Relaxed point defects in CuSeSr2O3Sc (P4/nmm)

Each is one defect in a periodic cell, named by the atoms that it adds and removes. Nearby atoms may have rearranged, and its site needn't be the most stable one. Unless it was free, the lattice is the bulk crystal's, which may come from another functional.

One Sc vacancy (Cu16O48Sc15Se16Sr32, charge -3), loosely relaxed in r2SCAN:
127
Lattice="8.1406 8.1406 0 -8.1406 8.1406 0 0 0 15.7146" pbc="T T T"
Cu -3.028 3.065 -0.001
Cu -5.075 5.117 0.005
Cu -1.028 5.062 0.007
Cu 3.069 5.061 0.004
Cu 5.114 7.111 -0.002
Cu -1.037 9.161 0
Cu 3.076 9.156 0.003
Cu -1.028 13.252 0.006
Se 1.018 1.017 1.375
Se -3.053 5.089 1.444
Se 1.02 5.076 1.424
Se -3.063 9.158 1.435
Se 1.018 9.159 1.4
Se 5.101 9.158 1.436
Se -3.05 13.228 1.447
Se 1.018 13.242 1.427
Sr -1.028 7.113 2.936
Sr 3.064 7.113 2.937
Sr -1.027 11.205 2.939
Sr 3.063 11.206 2.937
Sr -0.916 2.952 3.084
Sr 2.952 2.951 3.089
Sr -5.188 7.224 3.091
Sr -0.916 15.364 3.089
O 1.017 7.151 4.41
O -0.989 9.159 4.409
O 3.025 9.158 4.41
O 1.019 11.166 4.41
O -1.021 5.119 4.466
O 3.057 5.121 4.467
O -3.018 7.12 4.473
O 5.056 7.119 4.473
O -3.019 11.197 4.469
O 5.056 11.198 4.467
O -1.021 13.195 4.475
O 3.058 13.197 4.471
O 1.016 3.167 4.583
O -4.972 9.159 4.593
O 7.008 9.161 4.586
O 1.017 15.149 4.59
Sc -3.051 5.088 4.847
Sc 1.018 5.127 4.842
Sc -3.012 9.159 4.85
Sc 1.018 9.158 4.81
Sc 5.048 9.159 4.845
Sc 5.088 5.087 4.851
Sc 1.018 13.188 4.851
Sr -0.75 2.79 6.417
Sr 2.774 2.787 6.413
Sr -5.367 7.403 6.413
Sr 7.398 7.41 6.415
Sr -1.058 7.084 6.501
Sr 3.095 7.082 6.499
Sr -1.058 11.231 6.502
Sr 3.095 11.235 6.501
O -3.037 5.072 6.816
O 5.078 5.085 6.819
O 1.018 5.214 6.834
O -2.906 9.16 6.839
O 1.016 9.156 6.801
O 4.959 9.16 6.836
O 1.025 13.091 6.84
O 1.016 1.021 7.056
O -1 3.039 8.925
O -5.1 7.142 8.919
O -1.022 7.11 8.919
O 3.061 7.114 8.917
O 7.137 7.136 8.921
O -5.106 11.173 8.922
O -1.024 11.205 8.918
O 3.067 11.2 8.919
Sr -3.049 5.087 9.158
Sr 1.018 5.071 9.191
Sr 5.089 5.088 9.159
Sr -3.067 9.157 9.194
Sr 1.019 9.158 9.18
Sr 5.107 9.159 9.193
Sr 1.019 13.245 9.194
Sr 1.016 1.023 9.347
Sc -1.018 3.055 10.897
Sc 3.056 3.055 10.894
Sc -5.084 7.122 10.891
Sc -1.018 7.121 10.891
Sc 3.056 7.121 10.89
Sc 7.122 7.121 10.893
Sc -1.018 11.196 10.891
Sc 3.056 11.196 10.891
O 1.019 3.056 11.246
O -1.013 5.089 11.218
O 3.05 5.089 11.215
O -7.122 7.121 11.241
O -3.05 7.127 11.217
O 1.019 7.126 11.212
O 5.088 7.126 11.217
O -5.084 9.158 11.243
O -1.013 9.158 11.209
O 3.051 9.158 11.21
O 7.121 9.158 11.244
O -3.05 11.19 11.215
O 1.019 11.191 11.212
O 5.088 11.191 11.218
O -1.013 13.228 11.217
O 3.051 13.228 11.215
Sr 1.018 1.017 12.8
Sr -3.052 5.088 12.758
Sr 1.019 5.091 12.769
Sr 5.088 5.088 12.757
Sr -3.049 9.158 12.767
Sr 1.019 9.159 12.766
Sr 5.086 9.158 12.769
Sr 1.019 13.226 12.767
Se -1.022 3.053 14.199
Se -5.083 7.123 14.195
Se -1.023 7.122 14.219
Se 3.061 7.123 14.217
Se 7.12 7.122 14.197
Se -5.083 11.192 14.197
Se -1.023 11.195 14.215
Se 3.059 11.195 14.219
Cu 1.016 3.066 15.688
Cu -3.08 7.113 15.712
Cu 1.02 7.108 15.695
Cu -5.066 9.155 15.713
Cu 7.104 9.157 15.712
Cu -3.077 11.206 15.713
Cu 1.015 11.21 15.696
Cu 1.02 15.248 15.688

One interstitial O atom (Cu16O49Sc16Se16Sr32, charge -2), loosely relaxed in r2SCAN:
129
Lattice="8.1406 8.1406 0 -8.1406 8.1406 0 0 0 15.7146" pbc="T T T"
Cu -0.975 1.016 0.009
Cu -2.989 3.046 -0.001
Cu 3.056 5.029 0.002
Cu -5.081 5.145 0.003
Cu 5.152 7.132 -0.001
Cu -5.054 9.156 0.002
Cu -1.022 9.156 0.015
Cu 3.096 9.156 0.005
Cu -3.105 11.188 -0.001
Cu -0.995 13.269 -0.001
Se -7.097 9.158 1.423
Se 1.036 9.16 1.443
Se -3.031 5.091 1.457
Se 1.018 5.053 1.466
Se -3.04 9.157 1.461
Se 5.121 9.16 1.458
Se -3.031 13.228 1.456
Se 1.026 13.265 1.466
Sr -1.03 7.105 2.932
Sr 3.054 7.107 2.894
Sr -1.03 11.209 2.931
Sr 3.057 11.211 2.895
Sr -0.917 2.983 3.014
Sr -5.104 7.177 2.997
Sr -5.105 11.141 2.995
Sr -0.919 15.331 3.015
O -5.04 9.159 4.343
O -1.012 9.158 4.321
O -1.006 1.017 4.412
O -5.085 5.085 4.405
O 3.057 5.092 4.403
O 1.01 7.122 4.424
O 5.087 7.131 4.402
O 3.045 9.158 4.395
O 1.01 11.195 4.424
O 5.089 11.185 4.404
O -0.996 5.057 4.536
O -0.996 13.255 4.534
O -3.029 7.106 4.569
O -3.029 11.209 4.563
Sc 1.019 9.158 4.718
Sc 5.096 9.157 4.74
O 1.071 3.022 4.79
Sc -3.047 5.058 4.792
Sc 5.094 5.117 4.796
O -7.071 7.152 4.783
Sc 1.038 5.103 4.86
Sc -3.039 9.158 4.879
Sc 1.036 13.214 4.86
Sc -6.963 9.156 5.369
Sr -1.195 3.023 6.5
Sr 3.11 3.346 6.537
Sr -5.038 6.832 6.541
Sr 6.946 7.145 6.499
Sr -0.914 7.21 6.504
Sr 3.057 7.173 6.504
Sr -0.917 11.109 6.502
Sr 3.059 11.138 6.504
O 0.97 9.158 6.738
O 4.93 9.156 6.741
O -3.19 4.916 6.776
O 1.224 5.307 6.817
O 4.948 5.255 6.778
O -2.467 9.16 6.783
O 1.226 13.008 6.817
O -0.069 1.016 6.978
O -5.547 9.161 7.067
Sr -3.592 9.155 8.848
O -1.004 3.332 8.911
O 3.199 3.292 8.948
O -4.922 6.878 8.946
O -0.983 6.872 8.892
O 3.06 7.346 8.937
O 3.057 10.963 8.936
O -0.983 11.439 8.893
O -1.022 14.975 8.91
Sr 1.027 1.031 8.991
Sr -2.985 5.094 9.199
Sr 0.957 5.133 9.205
Sr 1.106 9.153 9.207
Sr 5.011 9.158 9.183
Sr -2.985 13.221 9.198
Sr 0.948 13.191 9.205
Sc -1.002 3.08 10.866
Sc 3.07 3.111 10.902
Sc -5.069 7.062 10.897
Sc -1.044 7.131 10.852
Sc 3.058 7.141 10.916
Sc -1.043 11.182 10.854
Sc 3.059 11.172 10.915
Sc -1.003 15.232 10.862
O -1 1.015 11.096
O -5.086 9.157 11.08
O 1.031 3.089 11.201
O 1.01 7.139 11.194
O 5.1 7.139 11.208
O -0.991 9.156 11.198
O 1.011 11.174 11.19
O 5.102 11.174 11.205
O 1.032 15.222 11.199
O -1.013 5.101 11.315
O 3.056 5.132 11.285
O -3.048 7.087 11.29
O 3.058 9.157 11.348
O -3.049 11.226 11.284
O -1.013 13.211 11.318
O 3.058 13.182 11.284
Sr -7.109 9.156 12.654
Sr -3.045 9.156 12.684
Sr -3.037 5.07 12.789
Sr 1.012 5.114 12.774
Sr 0.998 9.158 12.781
Sr 5.122 9.156 12.76
Sr -3.038 13.242 12.789
Sr 1.014 13.198 12.772
Se -1.001 3.027 14.207
Se -5.088 7.142 14.198
Se 7.146 7.147 14.209
Se -5.091 11.168 14.196
Se -1.027 7.124 14.261
Se 3.065 7.113 14.282
Se -1.029 11.19 14.265
Se 3.065 11.204 14.282
Cu 1.03 3.047 15.67
Cu -0.999 5.044 15.711
Cu -7.105 7.129 15.672
Cu -3.099 7.13 15.712
Cu 0.991 7.109 15.705
Cu 0.992 11.211 15.706

One interstitial Se atom (Cu16O48Sc16Se17Sr32, charge -2), loosely relaxed in r2SCAN:
129
Lattice="8.1406 8.1406 0 -8.1406 8.1406 0 0 0 15.7146" pbc="T T T"
Cu -0.958 1.017 0.004
Cu 3.056 5.019 0.001
Cu -1.004 5.075 0.004
Cu -5.083 5.154 0.002
Cu 0.952 7.119 0
Cu -1.068 9.154 0.005
Cu 3.071 9.151 0.003
Cu 0.954 11.197 0.001
Cu -1.006 13.23 0.006
Se -7.099 9.16 1.432
Se -3.073 9.158 1.431
Se 1 9.158 1.43
Se 5.118 9.156 1.434
Se -3.043 5.105 1.452
Se 1.019 5.071 1.458
Se -3.047 13.211 1.452
Se 1.02 13.246 1.456
Sr -0.927 3.008 2.945
Sr 3.055 7.127 2.862
Sr -1.102 7.163 2.946
Sr -1.102 11.153 2.946
Sr 3.056 11.19 2.861
Sr -0.925 15.306 2.944
Sr -5.087 7.158 3.017
Sr -5.085 11.157 3.016
O -5.088 9.158 4.236
O -3.02 3.03 4.344
O 0.99 7.145 4.345
O 5.12 7.144 4.346
O 0.991 11.172 4.344
O -0.973 1.016 4.354
O 3.054 5.161 4.419
O -1.059 9.158 4.355
O 3.055 9.158 4.375
O 3.055 13.154 4.419
O -1.016 5.085 4.458
O -1.016 13.231 4.456
O 1.047 3.068 4.685
O -7.094 7.107 4.686
O -3.078 7.107 4.687
Sc 0.994 9.159 4.683
Sc 5.116 9.158 4.685
O -3.079 11.209 4.687
Sc -3.034 5.032 4.779
Sc 1.001 5.144 4.781
Sc 5.107 5.143 4.779
Sc 1.001 13.173 4.779
Sc -7.029 9.158 5.141
Sc -3.146 9.158 5.137
Sr -1.152 3.003 6.484
Sr -0.879 7.162 6.48
Sr 6.987 7.167 6.484
Sr 3.052 7.27 6.483
Sr 3.05 11.046 6.484
Sr -0.877 11.159 6.479
Sr 3.053 3.735 6.593
Sr -5.084 6.439 6.594
O 1.145 9.157 6.703
O 4.957 9.16 6.703
O -3.137 4.79 6.764
O 1.105 5.38 6.766
O 5.005 5.378 6.765
O 1.104 12.942 6.765
O 0.065 1.014 6.881
O -2.093 9.162 6.875
Se -5.086 9.158 7.279
O -1.054 3.147 8.936
O -0.988 7.028 8.934
O -0.977 11.282 8.935
O -1.069 15.174 8.937
O 3.05 3.823 8.96
O -5.085 6.35 8.96
O 3.059 7.328 8.959
O 3.045 10.987 8.96
Sr 0.745 1.016 9.108
Sr -2.789 9.156 9.102
Sr -3.007 4.986 9.208
Sr 0.971 5.192 9.209
Sr 5.127 5.194 9.209
Sr 1.093 9.162 9.193
Sr 5.021 9.153 9.191
Sr 0.979 13.118 9.21
Sc 3.051 3.138 10.793
Sc -5.089 7.035 10.792
Sc -1.014 3.071 10.916
Sc -1.025 7.102 10.915
Sc -1.024 11.212 10.916
Sc -1.014 15.244 10.916
Sc 3.051 7.138 10.955
O -5.089 9.157 11.005
Sc 3.051 11.176 10.955
O -1.002 1.017 11.193
O 1.026 3.081 11.185
O -3.065 7.093 11.186
O 1.011 7.139 11.226
O 5.09 7.138 11.234
O -1.038 9.157 11.185
O -3.065 11.221 11.182
O 1.011 11.176 11.232
O 5.09 11.177 11.228
O 1.027 15.232 11.181
O -1.02 5.087 11.288
O -1.02 13.228 11.285
O 3.051 5.138 11.417
O 3.05 9.157 11.367
O 3.049 13.176 11.418
Sr -7.06 9.154 12.658
Sr -3.118 9.157 12.66
Sr -3.061 5.089 12.802
Sr 1.02 5.088 12.799
Sr 5.081 5.085 12.802
Sr 0.988 9.157 12.797
Sr 5.11 9.157 12.797
Sr 1.02 13.227 12.802
Se -0.998 3.039 14.223
Se -5.095 7.15 14.203
Se -1.043 7.129 14.229
Se -5.094 11.164 14.203
Se -1.044 11.18 14.231
Se -0.998 15.274 14.227
Se 3.047 7.115 14.296
Se 3.05 11.195 14.3
Cu 1.046 3.046 15.695
Cu -2.996 3.054 15.713
Cu -7.093 7.133 15.697
Cu -3.097 7.136 15.696
Cu 5.14 7.12 15.711
Cu -5.086 9.156 15.703
Cu -3.098 11.18 15.697

One interstitial Sr atom (Cu16O48Sc16Se16Sr33, charge +2), relaxed in r2SCAN:
129
Lattice="8.1406 8.1406 0 -8.1406 8.1406 0 0 0 15.7146" pbc="T T T"
Cu -0.947 1.016 0
Cu 3.052 5.024 0.004
Cu -1.012 5.078 0.005
Cu -5.087 5.152 0.005
Cu -5.089 9.155 0.003
Cu -1.088 9.157 -0.001
Cu 3.058 9.151 0.009
Cu -1.019 13.226 0.007
Se 0.979 9.16 1.431
Se 5.127 9.159 1.434
Se -3.047 5.103 1.452
Se 1.013 5.074 1.454
Se -7.062 9.159 1.519
Se -3.115 9.16 1.518
Se -3.049 13.219 1.453
Se 1.013 13.243 1.452
Sr -0.961 3.012 2.931
Sr 3.052 3.128 2.879
Sr -5.087 7.049 2.879
Sr -1.075 7.166 2.929
Sr 3.051 7.157 2.867
Sr -1.076 11.153 2.928
Sr 3.052 11.162 2.865
Sr -0.962 15.306 2.929
O -3.015 3.022 4.387
O -1.019 5.09 4.432
O 3.052 5.178 4.406
O 0.978 7.156 4.387
O 5.125 7.156 4.388
O 0.977 11.163 4.387
O 3.052 13.14 4.405
O -1.019 13.23 4.429
O -0.984 1.018 4.54
O 1.106 3.054 4.547
O -7.034 7.124 4.546
O -3.144 7.124 4.546
O -1.054 9.16 4.541
O 3.052 9.159 4.476
O -3.144 11.194 4.546
Sc -3.017 5.021 4.73
Sc 0.979 5.156 4.729
Sc 5.124 5.156 4.728
Sc 0.979 13.162 4.728
Sc 1.008 9.16 4.76
Sc 5.095 9.159 4.761
Sc -7.109 9.159 5.008
Sc -3.07 9.159 5.007
O -5.089 9.16 5.36
Sr 3.052 3.584 6.301
Sr -5.089 6.593 6.301
Sr -1.129 2.985 6.541
Sr -0.908 7.192 6.542
Sr 3.051 7.212 6.475
Sr 7.013 7.189 6.54
Sr -0.909 11.127 6.542
Sr 3.052 11.105 6.474
O -3.122 4.899 6.728
O 1.083 5.279 6.728
O 5.023 5.277 6.727
O 1.079 13.041 6.727
O 1.04 9.157 6.77
O 5.063 9.16 6.771
O 0.687 1.02 6.987
O -2.725 9.16 6.986
Sr -5.089 9.158 7.86
O 3.052 3.374 8.728
O -5.09 6.801 8.728
O 3.055 7.152 8.941
O 3.048 11.163 8.941
O -1.204 2.994 8.984
O -0.832 7.182 8.984
O 6.933 7.186 8.984
O -0.83 11.13 8.985
Sr -3.113 4.983 9.171
Sr 1.078 5.194 9.17
Sr 5.023 5.196 9.17
Sr 1.109 9.159 9.237
Sr 4.994 9.158 9.238
Sr 1.078 13.122 9.169
Sr 0.481 1.017 9.41
Sr -2.519 9.157 9.411
O -5.09 9.158 10.382
Sc -5.09 7.134 10.708
Sc -5.088 11.182 10.708
Sc 3.051 11.2 10.95
Sc -1.085 3.09 10.984
Sc -0.952 7.085 10.984
Sc 3.052 7.116 10.95
Sc 7.055 7.085 10.983
Sc -0.952 11.23 10.984
O 1.015 2.97 11.163
O -5.09 5.12 11.175
O 3.053 5.055 11.175
O -7.125 7.206 11.166
O -3.054 7.207 11.164
O 3.052 9.158 11.24
O -3.053 11.108 11.163
O -3.085 3.091 11.322
O -1.02 5.088 11.284
O 1.048 7.084 11.323
O 5.056 7.085 11.323
O -0.932 9.157 11.307
O 7.035 9.158 11.305
O 1.048 11.23 11.325
O -1.019 13.228 11.282
Sr 0.948 1.018 12.824
Sr 1.06 5.032 12.784
Sr -3.097 5.143 12.785
Sr -2.984 9.157 12.826
Sr 1.05 9.157 12.847
Sr 5.053 9.159 12.845
Sr -3.096 13.172 12.784
Sr 1.058 13.283 12.785
Se -5.091 7.184 14.198
Se -5.089 11.131 14.2
Se -1.002 3.056 14.256
Se -1.034 7.116 14.259
Se 3.051 7.087 14.276
Se -1.036 11.199 14.257
Se 3.052 11.227 14.281
Se -1.004 15.258 14.257
Cu 1.043 3.022 15.711
Cu -3.037 3.065 15.706
Cu 1.007 7.108 15.707
Cu 5.099 7.114 15.705
Cu -7.098 7.156 15.71
Cu -3.081 7.155 15.709
Cu -3.082 11.164 15.71
Cu 1 11.206 15.705

One interstitial Cu atom (Cu17O48Sc16Se16Sr32, charge +1), loosely relaxed in r2SCAN:
129
Lattice="8.1406 8.1406 0 -8.1406 8.1406 0 0 0 15.7146" pbc="T T T"
Cu 3.121 5.092 -0.001
Cu 5.093 7.112 0.001
Cu 1.015 7.173 0.005
Cu 6.993 9.127 0.004
Cu -0.97 9.173 0.005
Cu 3.038 9.152 0.011
Cu -3.187 11.173 -0.001
Cu -0.994 13.236 0.009
Cu -1.109 5.34 0.106
Cu -4.978 8.583 0.199
Cu 2.352 2.676 0.253
Cu 0.068 3.199 0.252
Se 1.02 1.06 1.395
Se 1.05 5.053 1.419
Se -3.086 5.054 1.495
Se 1.02 9.147 1.505
Se -3.025 9.166 1.463
Se 5.076 9.169 1.495
Se -3.039 13.217 1.477
Se 1.032 13.225 1.508
Sr -5.083 7.094 3.019
Sr -1.009 7.129 2.982
Sr 3.061 7.111 2.968
Sr 7.127 7.126 2.969
Sr -1.02 11.19 2.966
Sr 3.059 11.192 2.972
Sr -1.059 3.043 3.065
Sr -5.034 11.218 3.094
O -1.015 13.231 4.447
O 1.023 3.052 4.482
O -1.012 5.088 4.465
O -7.119 7.13 4.545
O -3.045 7.121 4.466
O 1.023 7.113 4.54
O 5.096 7.12 4.452
O 3.062 9.15 4.453
O -5.08 9.153 4.468
O 1.019 11.193 4.458
O -1.008 1.015 4.574
O -5.081 5.089 4.595
O 3.06 5.092 4.598
O -1.016 9.154 4.562
O -3.038 11.193 4.614
O 5.087 11.192 4.607
Sc 1.029 9.157 4.824
Sc 1.011 13.224 4.839
Sc -3.04 5.098 4.874
Sc 1.013 5.084 4.873
Sc -3.048 9.143 4.872
Sc 5.084 9.141 4.859
Sc -7.108 9.163 4.873
Sc -3.03 13.245 4.876
Sr -1.053 7.078 6.543
Sr -5.035 7.175 6.545
Sr 3.101 7.184 6.526
Sr -5.128 11.137 6.549
Sr 2.998 11.134 6.511
Sr -0.947 11.238 6.518
Sr -1.053 15.208 6.535
Sr -0.967 3.115 6.551
O 0.881 4.982 6.836
O -2.902 5.218 6.838
O 5.233 5.232 6.839
O -3.172 9.02 6.836
O 4.965 9.024 6.825
O -6.975 9.27 6.834
O 1.144 9.266 6.796
O 0.882 13.123 6.808
O -1.125 2.909 8.911
O 3.176 3.188 8.903
O -5.212 6.978 8.913
O 2.902 7.036 8.902
O -0.875 7.277 8.917
O -1.086 11.044 8.899
O 3.151 11.322 8.897
O -0.858 15.398 8.906
Sr 0.979 0.981 9.229
Sr -3.103 5.04 9.224
Sr 1.073 5.142 9.227
Sr 0.983 9.118 9.199
Sr -2.985 9.207 9.225
Sr 5.151 9.207 9.217
Sr -3.096 13.182 9.226
Sr 1.073 13.274 9.207
Sc -1.015 3.044 10.885
Sc -5.092 7.119 10.883
Sc -0.998 7.137 10.885
Sc 3.045 7.13 10.87
Sc -5.069 11.208 10.879
Sc -1.003 11.186 10.87
Sc 3.059 11.201 10.871
Sc -0.987 15.28 10.873
O -1.011 5.093 11.132
O -3.045 7.126 11.145
O 5.1 7.136 11.126
O -5.078 9.161 11.138
O -0.996 13.233 11.14
O 1.027 3.059 11.153
O 3.064 5.107 11.215
O 3.054 9.165 11.17
O -3.029 11.202 11.206
O 1.028 11.194 11.185
O 5.087 11.192 11.227
O -1.004 1.016 11.262
O -5.085 5.086 11.263
O -7.112 7.131 11.29
O 1.026 7.128 11.287
O -1.006 9.164 11.283
Sr -3.053 5.092 12.73
Sr 5.065 9.139 12.738
Sr -3.034 9.155 12.741
Sr -2.997 13.277 12.715
Sr 1.018 5.097 12.753
Sr -7.105 9.17 12.769
Sr 1.034 9.179 12.768
Sr 1.012 13.204 12.755
Se -4.972 11.284 13.948
Se -1.108 3.035 14.046
Se -5.078 7.053 14.163
Se -1.009 7.142 14.224
Se 3.065 7.127 14.261
Se -1.027 11.208 14.278
Se 3.054 11.176 14.266
Se -1 15.276 14.261
Cu -2.953 3.057 15.703
Cu -3.014 7.042 15.71
Cu 1.011 11.176 15.71
Cu 3.033 13.195 15.711
Cu 1.043 15.142 15.702

One interstitial Sc atom (Cu16O48Sc17Se16Sr32, charge +3), relaxed in r2SCAN:
129
Lattice="8.1406 8.1406 0 -8.1406 8.1406 0 0 0 15.7146" pbc="T T T"
Cu -0.946 1.017 0.001
Cu 3.054 5.098 0.006
Cu -1.088 9.156 0
Cu 3.054 13.212 0.003
Se 0.978 9.158 1.428
Se 5.127 9.159 1.426
Se -3.035 5.082 1.463
Se 1 5.094 1.464
Se -7.063 9.158 1.53
Se -3.114 9.161 1.532
Se -3.035 13.238 1.463
Se 1 13.219 1.462
Sr 3.052 3.167 2.835
Sr -5.088 7.008 2.833
Sr -0.966 3.022 2.917
Sr -1.069 7.154 2.917
Sr 3.053 7.171 2.874
Sr 3.054 11.146 2.873
Sr -1.067 11.163 2.917
Sr -0.967 15.295 2.914
O -3 3.023 4.413
O 3.054 5.19 4.416
O 0.967 7.152 4.413
O 5.14 7.154 4.418
O 0.967 11.163 4.419
O 3.053 13.124 4.417
O 1.128 3.051 4.533
O -1.016 5.089 4.498
O -7.011 7.125 4.525
O -3.164 7.125 4.534
O 3.054 9.159 4.519
O -3.164 11.192 4.529
O -1.017 13.229 4.49
O -0.961 1.017 4.599
O -1.072 9.158 4.601
Sc -3.027 5.022 4.734
Sc 0.994 5.152 4.735
Sc 5.116 5.154 4.732
Sc 0.992 13.164 4.732
Sc 1.002 9.157 4.782
Sc 5.106 9.159 4.781
Sc -7.1 9.157 4.955
Sc -3.075 9.159 4.957
O -5.088 9.16 5.375
Sr 3.057 3.632 6.33
Sr -5.092 6.541 6.329
Sr -1.106 3.029 6.516
Sr -0.927 7.147 6.515
Sr 7.048 7.145 6.517
Sr 3.051 7.223 6.492
Sr 3.06 11.091 6.493
Sr -0.938 11.168 6.514
O -3.136 4.959 6.755
O 1.104 5.22 6.756
O 5.011 5.214 6.754
O 1.011 9.154 6.776
O 5.103 9.163 6.776
O 1.096 13.097 6.753
O 0.944 1.006 6.984
O -2.981 9.163 6.988
Sc -5.089 9.156 7.473
O -5.077 7.555 8.679
O -5.098 10.759 8.678
O -1.111 3.093 8.942
O -0.926 7.076 8.94
O 7.017 7.089 8.944
O 3.066 7.266 8.906
O 3.039 11.05 8.908
O -0.911 11.229 8.94
Sr -2.965 4.983 9.216
Sr 0.929 5.184 9.216
Sr 5.176 5.192 9.216
Sr 1.112 9.155 9.209
Sr 4.988 9.16 9.209
Sr 0.93 13.128 9.215
Sr 0.636 1.018 9.371
Sr -2.666 9.156 9.374
Sc -5.088 7.209 10.731
Sc -5.088 11.105 10.731
Sc 3.054 7.11 10.887
Sc 3.052 11.203 10.889
Sc -1.062 3.069 10.955
O 3.054 5.012 10.951
O -5.089 5.161 10.952
Sc -0.974 7.105 10.953
Sc 7.08 7.106 10.955
Sc -0.975 11.206 10.951
O 1.02 3.013 11.097
O -7.122 7.162 11.093
O -3.055 7.158 11.095
O -3.055 11.153 11.092
O -1.018 5.087 11.249
O -0.958 9.156 11.233
O 3.052 9.156 11.231
O 7.065 9.158 11.229
O -1.017 13.226 11.245
O -3.078 3.1 11.256
O 1.043 7.071 11.255
O 5.064 7.073 11.261
O -5.088 9.157 11.316
O 1.041 11.24 11.26
Sr 1.051 5.036 12.761
Sr -3.087 5.135 12.761
Sr -7.104 9.157 12.806
Sr -3.072 9.155 12.804
Sr 1.048 9.156 12.806
Sr 5.058 9.156 12.806
Sr -3.084 13.178 12.762
Sr 1.049 13.276 12.761
Se -1.01 3.052 14.23
Se -1.028 7.119 14.233
Se 3.05 7.095 14.233
Se -1.028 11.192 14.233
Se 3.053 11.216 14.232
Se -1.009 15.262 14.233
Se 3.052 3.056 14.264
Se -5.09 7.115 14.263
Cu 0.988 3.034 15.709
Cu -3.058 3.057 15.693
Cu -1.019 5.085 15.7
Cu 1.023 7.119 15.695
Cu 5.08 7.121 15.693
Cu -3.031 7.152 15.712
Cu -5.089 9.155 15.704
Cu 3.053 9.151 15.709
Cu -3.029 11.17 15.711
Cu 1.021 11.197 15.692
Cu -1.018 13.228 15.7
Cu 0.99 15.287 15.711

O in place of one Sr atom (Cu16O49Sc16Se16Sr31, charge -2), relaxed in r2SCAN:
128
Lattice="8.1406 8.1406 0 -8.1406 8.1406 0 0 0 15.7146" pbc="T T T"
Cu -0.987 1.038 0.01
Cu 1.005 3.003 0.007
Cu -5.073 5.13 0.016
Cu -1.01 5.079 0.018
Cu 3.063 5.089 0.03
Cu -7.131 7.141 0.008
Cu -3.076 7.088 0.009
Cu 1.008 7.082 0.014
Cu 5.098 7.09 0.008
Cu -5.104 9.179 0.013
Cu -1.018 9.165 0.035
Cu 3.058 9.191 0.014
Cu -3.083 11.182 0.005
Cu 1.017 11.168 0.011
Cu 5.101 11.157 0.01
Cu -1.021 13.284 0.009
Se -3.04 5.067 1.497
Se 1.013 5.075 1.491
Se -7.119 9.146 1.505
Se -3.061 9.142 1.495
Se 1.029 9.142 1.496
Se 5.091 9.139 1.493
Se -3.042 13.215 1.505
Se 1.011 13.211 1.477
Sr -1.003 3.028 2.973
Sr -5.09 7.126 2.966
Sr -1.015 7.103 2.961
Sr 3.046 7.123 2.957
Sr -5.094 11.172 2.968
Sr -1.014 11.195 2.959
Sr 3.047 11.179 2.957
Sr -1.007 15.272 2.969
O 1.026 3.056 4.39
O 3.051 5.091 4.429
O -1.015 9.151 4.413
O 3.052 13.213 4.426
O 1.025 15.25 4.375
O -1.009 1.011 4.54
O -3.039 7.114 4.538
O 1.011 7.115 4.523
O 5.077 7.133 4.484
O -3.044 11.192 4.528
O 1.011 11.193 4.518
O 5.081 11.173 4.481
O -1.019 5.075 4.585
O -5.081 9.15 4.617
O 3.044 9.153 4.596
O -1.019 13.231 4.581
Sc -3.068 5.07 4.814
Sc 1.026 5.06 4.824
Sc 5.073 5.093 4.812
Sc -3.038 9.155 4.849
Sc 1.002 9.155 4.836
Sc 1.026 13.25 4.822
Sc -7.121 9.149 4.901
Sc 5.092 9.154 4.865
Sr 3.033 7.049 6.53
Sr -1.002 7.196 6.53
Sr -1.01 11.123 6.526
Sr 3.034 11.268 6.529
Sr -1.119 3.07 6.577
Sr 3.087 3.149 6.578
Sr -5.053 7.017 6.572
Sr 7.006 7.099 6.574
O -3.201 4.991 6.781
O 1.184 5.099 6.806
O 4.946 5.182 6.781
O -2.809 9.158 6.811
O 0.821 9.161 6.813
O 5.188 9.153 6.846
O 1.185 13.208 6.804
O 1 1.744 6.859
O -7.15 8.401 6.851
O -1.172 3.455 8.91
O -0.98 7.003 8.944
O -4.672 7.071 8.905
O 3.002 7.317 8.93
O 2.988 11.005 8.929
O -4.673 11.259 8.909
O -0.966 11.326 8.945
O -1.18 14.876 8.912
Sr -3.034 5.137 9.232
Sr 0.896 5.09 9.222
Sr -3.098 9.164 9.216
Sr 1.038 9.16 9.241
Sr -3.035 13.184 9.233
Sr 0.896 13.247 9.22
Sr 4.963 9.164 9.258
Sc -1.008 3.05 10.821
Sc 7.134 7.143 10.823
Sc -5.091 7.165 10.816
Sc -5.09 11.165 10.82
Sc -1.032 7.114 10.935
Sc 3.037 7.124 10.91
Sc -1.032 11.217 10.936
Sc 3.036 11.207 10.908
O 1.018 3.137 11.215
O -5.092 5.099 11.179
O 3.05 5.091 11.182
O 5.072 7.134 11.224
O -1.011 9.166 11.187
O 7.027 9.167 11.201
O 5.071 11.2 11.221
O 1.019 15.197 11.216
O -1.022 5.092 11.328
O -3.047 7.125 11.319
O 1.008 7.129 11.278
O -5.011 9.166 11.288
O 3.036 9.165 11.303
O -3.046 11.208 11.322
O 1.007 11.202 11.278
O -1.022 13.24 11.326
Sr 1.006 1.027 12.57
Sr -3.063 5.09 12.764
Sr 1.021 5.073 12.776
Sr 5.078 5.105 12.764
Sr -3.061 9.168 12.794
Sr 1.01 9.167 12.794
Sr 5.093 9.166 12.771
Sr 1.018 13.261 12.777
Se -1.018 3.053 14.262
Se 3.033 3.066 14.276
Se -5.106 7.143 14.274
Se -1.023 7.14 14.289
Se 3.049 7.133 14.285
Se 7.122 7.155 14.262
Se -1.024 11.202 14.295
Se 3.053 11.218 14.278
